Relaxed point defects in OLuI (P4/nmm)

Each is one defect in a periodic cell, named by the atoms that it adds and removes. Nearby atoms may have rearranged, and its site needn't be the most stable one. Unless it was free, the lattice is the bulk crystal's, which may come from another functional.

One O vacancy (I16Lu16O15, charge +2), loosely relaxed in r2SCAN+rVV10:
47
Lattice="-7.6842 -7.6842 0 7.6842 -7.6842 0 0 -7.6842 9.1593" pbc="T T T"
O 1.795 -13.572 0.003
O -0.001 -11.499 0.047
O 3.84 -11.527 0.002
O -1.92 -9.604 0.001
O 1.918 -9.604 0.002
O -0.001 -7.685 0.005
O 5.888 -5.892 0.002
O -1.921 -5.764 0.003
O 1.919 -5.765 0.004
O -0.002 -3.871 0.046
O 3.841 -3.843 0.003
O -1.796 -1.796 0
O 1.793 -1.798 0
Lu -3.848 -9.586 1.061
Lu -0.003 -9.569 1.105
Lu 3.845 -9.586 1.059
Lu -3.848 -5.781 1.064
Lu -0.003 -5.802 1.105
Lu 3.845 -5.783 1.063
Lu -0.002 -13.254 1.248
Lu -0.002 -2.117 1.249
I -1.874 -15.373 2.898
I 1.879 -15.365 2.896
I -5.737 -11.542 2.98
I -1.945 -11.519 2.982
I 1.953 -11.521 2.984
I 5.741 -11.545 2.982
I -1.944 -7.685 2.963
I 1.948 -7.684 2.963
I -0.013 -17.318 6.196
I -3.831 -13.433 6.181
I -0.002 -13.416 6.205
I 3.832 -13.423 6.18
I -3.86 -9.631 6.174
I 3.856 -9.627 6.176
I -0.014 -9.566 6.259
I -0.01 -5.798 6.258
Lu -5.57 -15.369 7.917
Lu 5.569 -15.369 7.912
Lu -1.903 -19.216 8.102
Lu 1.902 -19.215 8.1
Lu -1.883 -15.367 8.06
Lu 1.88 -15.368 8.059
Lu -1.904 -11.522 8.101
Lu 1.903 -11.523 8.102
O -3.815 -15.368 9.117
O 3.813 -15.368 9.113

One I vacancy (I15Lu16O16, charge +1), loosely relaxed in r2SCAN+rVV10:
47
Lattice="-7.6842 -7.6842 0 7.6842 -7.6842 0 0 -7.6842 9.1593" pbc="T T T"
O -3.828 -11.522 0.023
O 3.831 -11.519 0.021
O -5.755 -9.593 0.024
O -1.924 -9.617 0.023
O 1.929 -9.617 0.023
O 5.759 -9.594 0.024
O -3.853 -7.692 0.018
O 3.858 -7.689 0.021
Lu 0.003 -13.446 1.028
Lu -3.84 -9.606 1.123
Lu 0.001 -9.605 1.081
Lu 3.843 -9.605 1.123
Lu -3.842 -5.764 1.077
Lu 0 -5.763 1.069
Lu 3.845 -5.764 1.08
Lu 0.002 -1.922 1.081
I -1.899 -15.364 2.935
I 1.91 -15.353 2.932
I -1.902 -11.54 2.931
I 1.906 -11.544 2.933
I -5.76 -11.534 2.973
I 5.765 -11.525 2.973
I -1.906 -7.688 2.966
I 1.926 -7.683 2.974
I 0 -16.972 6.146
I -0.006 -5.748 6.143
I -3.496 -13.462 6.151
I 3.486 -13.458 6.157
I -0.004 -9.921 6.157
I -3.849 -9.595 6.201
I 3.848 -9.596 6.198
Lu -1.932 -19.195 8.084
Lu 1.936 -19.194 8.084
Lu -5.749 -15.386 8.081
Lu -1.957 -15.407 8.125
Lu 1.962 -15.407 8.125
Lu 5.755 -15.385 8.082
Lu -1.96 -11.487 8.124
Lu 1.964 -11.486 8.124
O 0.001 -19.197 9.111
O 0.002 -15.355 9.127
O -5.749 -13.449 9.104
O -1.908 -13.447 9.128
O 1.912 -13.447 9.133
O 5.754 -13.449 9.108
O 0.002 -11.538 9.126
O 0.002 -7.696 9.112

One I vacancy (I15Lu16O16, charge -1), relaxed in r2SCAN+rVV10:
47
Lattice="-7.6842 -7.6842 0 7.6842 -7.6842 0 0 -7.6842 9.1593" pbc="T T T"
O 0.002 -7.718 0.114
O -1.948 -5.762 0.108
O 1.955 -5.764 0.105
O 0.001 -3.809 0.115
Lu 0.001 -13.447 1.005
Lu -3.84 -9.606 1.033
Lu 3.844 -9.603 1.033
Lu -0.001 -9.642 1.079
Lu -3.875 -5.763 1.076
Lu 0.001 -5.764 1.073
Lu 3.876 -5.765 1.075
Lu 0 -1.885 1.078
I -1.883 -15.357 2.927
I 1.909 -15.348 2.931
I 1.893 -11.551 2.936
I -1.906 -11.529 2.929
I -5.739 -11.495 2.982
I 5.727 -11.493 2.985
I -1.937 -7.714 2.985
I 1.964 -7.722 2.984
I 0.009 -5.757 6.149
I -0.015 -17.116 6.192
I -3.656 -13.445 6.195
I 3.694 -13.443 6.202
I -0.011 -9.776 6.198
I -3.858 -9.614 6.193
I 3.827 -9.617 6.2
Lu -1.94 -19.188 8.05
Lu 5.744 -15.392 8.05
Lu 1.945 -19.187 8.054
Lu -5.738 -15.393 8.053
Lu -1.845 -15.297 8.102
Lu 1.85 -15.302 8.098
Lu -1.842 -11.597 8.101
Lu 1.847 -11.595 8.1
O 0.001 -19.212 9.095
O -1.914 -17.292 9.143
O 1.916 -17.292 9.145
O -3.84 -15.364 9.144
O 3.846 -15.363 9.142
O -5.761 -13.448 9.095
O 5.767 -13.447 9.098
O -3.84 -11.531 9.143
O 3.845 -11.534 9.142
O -1.913 -9.603 9.143
O 1.917 -9.604 9.144
O 0.002 -7.682 9.095

One Lu vacancy (I16Lu15O16, charge -3), loosely relaxed in r2SCAN+rVV10:
47
Lattice="-7.6842 -7.6842 0 7.6842 -7.6842 0 0 -7.6842 9.1593" pbc="T T T"
O -3.862 -11.507 0.022
O 3.857 -11.506 0.024
O -5.744 -9.623 0.026
O -1.944 -9.59 0.022
O 1.939 -9.59 0.022
O 5.738 -9.624 0.024
O -3.827 -7.708 0.024
O -0.002 -7.693 0.008
O 3.822 -7.707 0.021
O -1.931 -5.765 0.009
O 1.926 -5.765 0.008
O -0.003 -3.834 0.009
Lu -0.004 -9.674 1.064
Lu -3.844 -9.608 1.108
Lu 3.837 -9.606 1.108
Lu -3.912 -5.765 1.065
Lu -0.003 -5.764 1.069
Lu 3.907 -5.764 1.063
Lu -0.004 -1.852 1.064
I -1.956 -15.408 2.938
I 1.961 -15.407 2.945
I -1.965 -11.48 2.937
I 1.965 -11.48 2.938
I -5.796 -11.556 2.964
I 5.791 -11.557 2.963
I -1.88 -7.662 2.963
I 1.898 -7.655 2.963
I -0.007 -17.234 6.16
I -3.788 -13.454 6.161
I 3.774 -13.458 6.156
I -0.005 -13.434 6.204
I -0.008 -9.655 6.155
I -3.845 -9.608 6.217
I 3.842 -9.605 6.219
I -0.005 -5.758 6.173
Lu -1.881 -19.255 8.137
Lu 1.878 -19.255 8.139
Lu -1.935 -15.382 8.117
Lu 1.932 -15.383 8.115
Lu -5.806 -15.329 8.138
Lu 5.803 -15.33 8.136
Lu -1.936 -11.514 8.117
Lu 1.932 -11.512 8.117
O -0.003 -19.071 9.033
O -5.623 -13.45 9.034
O 5.619 -13.45 9.031
O -0.002 -7.827 9.032

One interstitial O atom (I16Lu16O17, charge -2), relaxed in r2SCAN+rVV10:
49
Lattice="-7.6842 -7.6842 0 7.6842 -7.6842 0 0 -7.6842 9.1593" pbc="T T T"
O -5.732 -9.514 0.036
O 5.725 -5.85 0.016
O -3.845 -11.523 0.113
Lu 0.014 -13.671 1.044
Lu 0.017 -9.644 1.021
Lu 3.819 -9.607 1.019
Lu -3.825 -5.756 1.018
Lu -0.016 -5.734 1.036
Lu -3.825 -9.54 1.135
Lu 3.824 -5.816 1.119
Lu -0.019 -1.663 1.076
O 0.019 -15.338 2.181
I 1.906 -11.248 2.931
I -1.908 -11.922 2.981
I 5.76 -11.859 2.954
I -5.799 -11.149 2.977
I -1.668 -8.152 2.999
I 1.729 -7.24 2.99
I 2.682 -14.985 3.236
I 5.052 -8.142 3.236
I -0.012 -9.635 6.148
I 0.021 -5.615 6.142
I -0.057 -17.194 6.166
I -3.812 -13.506 6.183
I 0.065 -13.412 6.184
I -3.868 -9.659 6.181
I 3.898 -13.431 6.283
I 3.787 -9.711 6.277
Lu -5.694 -15.374 7.995
Lu 5.694 -15.373 7.99
Lu 1.894 -19.243 8.077
Lu -1.894 -15.39 8.064
Lu 1.893 -15.34 8.057
Lu -1.879 -11.49 8.088
Lu -1.939 -19.264 8.166
Lu 1.924 -11.465 8.187
O -0.003 -7.677 8.739
O 0 -19.223 9.126
O 1.907 -17.28 9.09
O 5.732 -17.245 9.133
O -3.783 -15.366 9.137
O 0.002 -15.367 9.137
O 3.782 -15.373 9.132
O -5.728 -13.487 9.12
O -1.905 -13.454 9.099
O -3.839 -11.523 9.108
O -1.92 -17.309 9.153
O 1.918 -13.427 9.156
O -0.006 -11.504 9.157

One interstitial I atom (I17Lu16O16, charge +1), loosely relaxed in r2SCAN+rVV10:
49
Lattice="-7.6842 -7.6842 0 7.6842 -7.6842 0 0 -7.6842 9.1593" pbc="T T T"
O 2.006 -9.628 0.041
O 3.925 -7.738 0.011
O -1.836 -5.821 0.04
O -3.757 -3.884 0.03
O -1.847 -1.967 0.009
O -1.82 -13.499 0.059
O -3.746 -11.569 0.076
O 0.101 -11.573 0.067
O -1.814 -9.67 0.065
O -5.683 -9.642 0.058
O 0.086 -7.724 0.087
O 1.995 -5.776 0.096
O 0.069 -3.88 0.078
Lu 0.121 -13.534 1.047
Lu -3.739 -9.577 1.031
Lu 0.053 -1.908 1.037
Lu 0.117 -9.648 1.137
Lu 3.929 -9.643 1.088
Lu 3.93 -5.864 1.052
Lu -3.768 -5.812 1.072
Lu 0.046 -5.816 1.141
I -1.854 -15.621 2.991
I 2.038 -15.237 2.982
I 2.158 -11.175 3.046
I -1.827 -8.036 3.026
I 2.007 -7.425 3.033
I 5.608 -11.984 3.084
I -1.03 -11.863 3.316
I -3.861 -11.541 3.37
I -6.664 -11.31 3.352
I 0.012 -17.267 6.33
I -3.678 -13.563 6.299
I 0.174 -13.495 6.333
I 3.946 -13.51 6.292
I 3.903 -9.693 6.275
I -3.823 -9.618 6.325
I 0.065 -9.636 6.266
I 0.094 -5.778 6.272
Lu -1.826 -19.258 8.142
Lu 2.004 -19.232 8.132
Lu -5.666 -15.418 8.069
Lu -1.801 -15.422 8.132
Lu 1.982 -15.39 8.145
Lu 5.836 -15.406 8.081
Lu -1.827 -11.584 8.132
Lu 2.007 -11.57 8.155
O -7.596 -15.406 9.123
O -3.751 -15.395 9.146
O -5.667 -13.489 9.156

One interstitial I atom (I17Lu16O16, charge -1), loosely relaxed in r2SCAN+rVV10:
49
Lattice="-7.6842 -7.6842 0 7.6842 -7.6842 0 0 -7.6842 9.1593" pbc="T T T"
O 0.007 -7.711 0.071
O -1.934 -5.771 0.065
O 1.959 -5.768 0.1
O 0.003 -3.82 0.091
Lu 0.021 -13.446 0.883
Lu -3.836 -9.599 0.994
Lu 3.834 -9.626 0.989
Lu -0.004 -9.619 1.087
Lu -3.844 -5.772 1.08
Lu 0.003 -5.771 1.147
Lu 3.862 -5.772 1.121
Lu -0.006 -1.913 1.109
I -2.266 -11.181 2.913
I 2.203 -11.243 2.877
I 5.395 -8.104 2.924
I -5.419 -7.989 2.895
I 5.824 -11.651 2.963
I -5.873 -11.595 2.976
I -1.823 -7.621 2.951
I 1.843 -7.607 2.964
I -0.082 -13.484 3.684
I -0.048 -17.214 6.148
I -3.72 -13.468 6.145
I 3.83 -13.468 6.174
I -0.045 -9.666 6.161
I -3.889 -9.606 6.219
I 3.785 -9.642 6.217
I 0.041 -5.761 6.195
I 0.06 -13.431 6.736
Lu -1.939 -19.203 8.046
Lu 1.942 -19.199 8.03
Lu -5.745 -15.396 8.038
Lu -1.895 -15.357 8.12
Lu 1.922 -15.358 8.143
Lu 5.749 -15.391 8.056
Lu -1.896 -11.545 8.131
Lu 1.92 -11.539 8.16
O 0.002 -19.187 9.095
O -1.9 -17.294 9.106
O 1.899 -17.301 9.11
O -3.836 -15.355 9.099
O 3.851 -15.356 9.134
O -5.724 -13.455 9.085
O 5.748 -13.454 9.127
O -3.84 -11.556 9.101
O 3.853 -11.553 9.136
O -1.902 -9.613 9.12
O 1.901 -9.601 9.132
O 0.003 -7.714 9.115

One interstitial Lu atom (I16Lu17O16, charge +3), loosely relaxed in r2SCAN+rVV10:
49
Lattice="-7.6842 -7.6842 0 7.6842 -7.6842 0 0 -7.6842 9.1593" pbc="T T T"
O -0.031 -11.526 0.002
O -1.958 -9.6 0
O 0.015 -15.345 0.065
O -3.907 -11.503 0.133
O -5.775 -9.571 0.068
O 3.873 -7.666 0.054
O 1.911 -5.704 0.066
O -1.915 -13.479 0.163
Lu -3.766 -5.644 0.885
Lu -0.021 -9.582 1.043
Lu 3.774 -9.624 1.034
Lu -0.054 -5.785 1.03
Lu -0.073 -1.96 0.969
Lu 0.048 -13.388 1.12
Lu -3.817 -9.545 1.106
Lu 3.817 -5.76 1.149
I 2.544 -14.883 2.93
I 5.537 -11.593 2.866
I -2.151 -11.573 3.007
I 1.707 -11.316 2.956
I -1.595 -7.729 2.96
I 2.197 -7.499 3.007
I -1.508 -15.481 3.091
I -6.059 -11.155 3.11
Lu 0.934 -16.297 4.583
I 0.261 -13.763 6.05
I -3.643 -13.35 6.146
I -0.346 -9.73 6.133
I -4.311 -9.451 6.058
I -0.706 -17.747 6.194
I 3.445 -9.519 6.174
I 0.18 -5.919 6.201
I 4.04 -13.345 6.292
Lu 1.851 -19.229 8.039
Lu -1.973 -15.387 8.041
Lu -1.923 -11.484 8.01
Lu -5.77 -15.346 8.108
Lu 5.805 -15.31 8.127
Lu 1.95 -11.463 8.122
Lu 1.972 -15.287 8.189
Lu -2.015 -19.295 8.272
O -1.881 -13.429 9.016
O -3.873 -11.453 8.999
O 1.88 -17.27 9.092
O 5.704 -17.266 9.11
O -0.016 -15.36 9.079
O -3.831 -15.333 9.144
O -0.016 -11.541 9.086
O 1.928 -21.089 9.154

O in place of one I atom (I15Lu16O17, charge -1), loosely relaxed in r2SCAN+rVV10:
48
Lattice="-7.6842 -7.6842 0 7.6842 -7.6842 0 0 -7.6842 9.1593" pbc="T T T"
O 0.005 -3.793 0.038
O -1.96 -5.709 0.14
O 1.968 -5.708 0.143
O 0.007 -7.744 0.322
Lu 0.004 -13.466 0.934
Lu -3.792 -9.555 0.984
Lu 3.802 -9.556 0.979
Lu 0.005 -1.873 1.024
Lu 0.004 -9.689 1.108
Lu -3.889 -5.755 1.051
Lu 3.895 -5.758 1.053
Lu 0.005 -5.717 1.081
I 1.902 -15.355 2.869
I -1.853 -15.32 2.881
I 1.877 -11.579 2.894
I -1.916 -11.549 2.892
I -5.752 -11.493 2.971
I 5.728 -11.466 2.957
I -1.964 -7.702 3
I 2.01 -7.722 3.009
I 3.57 -13.414 6.15
I 0.003 -9.991 6.116
I -0.006 -5.861 6.096
I -0.002 -17.23 6.154
I -3.575 -13.416 6.152
I -3.836 -9.57 6.161
I 3.846 -9.568 6.164
O -0.005 -13.861 7.49
Lu -1.933 -19.157 8.021
Lu 1.94 -19.154 8.019
Lu -5.695 -15.382 8.013
Lu 5.708 -15.386 8.011
Lu -1.668 -15.19 8.081
Lu 1.679 -15.184 8.079
Lu -1.875 -11.58 8.1
Lu 1.892 -11.576 8.102
O -5.758 -13.442 9.037
O 5.765 -13.443 9.04
O 0.006 -7.695 9.019
O -3.819 -19.194 9.12
O 0.002 -19.228 9.057
O -1.873 -17.278 9.11
O 1.883 -17.276 9.107
O -3.811 -15.33 9.098
O 3.82 -15.328 9.095
O -3.856 -11.508 9.112
O -1.926 -9.593 9.104
O 1.938 -9.594 9.105

I in place of one O atom (I17Lu16O15, charge +1), relaxed in r2SCAN+rVV10:
48
Lattice="-7.6842 -7.6842 0 7.6842 -7.6842 0 0 -7.6842 9.1593" pbc="T T T"
O 1.965 -13.376 0.013
O -0.008 -11.449 0.025
O 1.91 -9.596 0.002
I -7.665 -7.686 0.008
O 0.003 -3.921 0.024
O -1.963 -1.992 0.025
Lu -3.852 -9.604 1.06
Lu 3.841 -9.612 1.074
Lu -0.008 -9.537 1.096
Lu -3.848 -5.764 1.064
Lu 0.001 -5.831 1.098
Lu 3.844 -5.763 1.07
Lu 0.009 -13.034 1.366
Lu -0.028 -2.337 1.368
I -1.957 -15.369 3.007
I 1.991 -15.377 3.004
I -5.73 -11.586 3.029
I 5.722 -11.602 3.044
I -1.964 -11.468 3.028
I 1.962 -11.468 3.038
I -1.892 -7.685 2.955
I 1.908 -7.684 2.958
I -3.786 -13.41 6.118
I 3.781 -13.412 6.122
I -3.894 -9.643 6.133
I 3.907 -9.649 6.107
I 0 -17.269 6.195
I -0.002 -13.47 6.194
I -0.003 -9.648 6.155
I -0.001 -5.714 6.153
Lu -5.357 -15.385 7.762
Lu 5.37 -15.349 7.797
Lu -1.857 -15.364 8.049
Lu -1.927 -19.208 8.084
Lu 1.923 -19.208 8.088
Lu 1.862 -15.373 8.056
Lu -1.922 -11.527 8.087
Lu 1.926 -11.532 8.083
O -3.778 -15.364 9.112
O 3.776 -15.375 9.131
O 5.703 -13.398 9.144
O 1.981 -9.662 9.135
O -1.917 -17.274 9.151
O 0 -15.368 9.152
O -1.912 -13.458 9.156
O 1.916 -13.463 9.158
O -3.842 -11.525 9.156
O 3.842 -11.529 9.157
